Relaxed crystal structures

KTbTe2 (R-3m), relaxed in r2SCAN:
{"group": "R-3m", "cell": {"a": 4.499, "c": 24.523}, "sites": [["K", "3a", 0, 0, 0], ["Tb", "3b", 0, 0, 0.5], ["Te", "6c", 0, 0, 0.2368]]}

La5AgTe4 (Immm), relaxed in r2SCAN:
{"group": "Immm", "cell": {"a": 4.504, "b": 6.501, "c": 23.066}, "sites": [["Ag", "2a", 0, 0, 0], ["La", "2d", 0.5, 0, 0.5], ["La", "4j", 0.5, 0, 0.0948], ["La", "4j", 0.5, 0, 0.3002], ["Te", "4i", 0, 0, 0.198], ["Te", "4i", 0, 0, 0.3992]]}

La5AgTe4 (I4/m), relaxed in r2SCAN:
{"group": "I4/m", "cell": {"a": 10.191, "c": 6.499}, "sites": [["Ag", "2a", 0, 0, 0], ["La", "2b", 0, 0, 0.5], ["La", "8h", 0.2933, 0.0998, 0], ["Te", "8h", 0.1972, 0.4042, 0]]}

HoNiBi (F-43m), relaxed in r2SCAN:
{"group": "F-43m", "cell": {"a": 6.407}, "sites": [["Ho", "4a", 0, 0, 0], ["Ni", "4c", 0.25, 0.25, 0.25], ["Bi", "4b", 0.5, 0.5, 0.5]]}

HoBi (Fm-3m), relaxed in r2SCAN:
{"group": "Fm-3m", "cell": {"a": 6.275}, "sites": [["Ho", "4a", 0, 0, 0], ["Bi", "4b", 0.5, 0.5, 0.5]]}

HoNiBi (F-43m), relaxed in r2SCANh:
{"group": "F-43m", "cell": {"a": 6.391}, "sites": [["Ho", "4a", 0, 0, 0], ["Ni", "4c", 0.25, 0.25, 0.25], ["Bi", "4b", 0.5, 0.5, 0.5]]}

FeSbTe (P21/c), no spin, relaxed in r2SCAN:
{"group": "P2_1/c", "cell": {"a": 6.491, "b": 6.372, "c": 6.554, "beta": 114.85}, "sites": [["Fe", "4e", 0.2696, -0.0004, 0.2846], ["Sb", "4e", 0.3526, 0.1505, 0.6614], ["Te", "4e", 0.1482, 0.634, 0.3728]]}

RuSbTe (P21/c), relaxed in r2SCAN:
{"group": "P2_1/c", "cell": {"a": 6.656, "b": 6.583, "c": 6.749, "beta": 114.37}, "sites": [["Ru", "4e", 0.2721, 0.0003, 0.2892], ["Sb", "4e", 0.3496, 0.1462, 0.6687], ["Te", "4e", 0.151, 0.63, 0.3736]]}
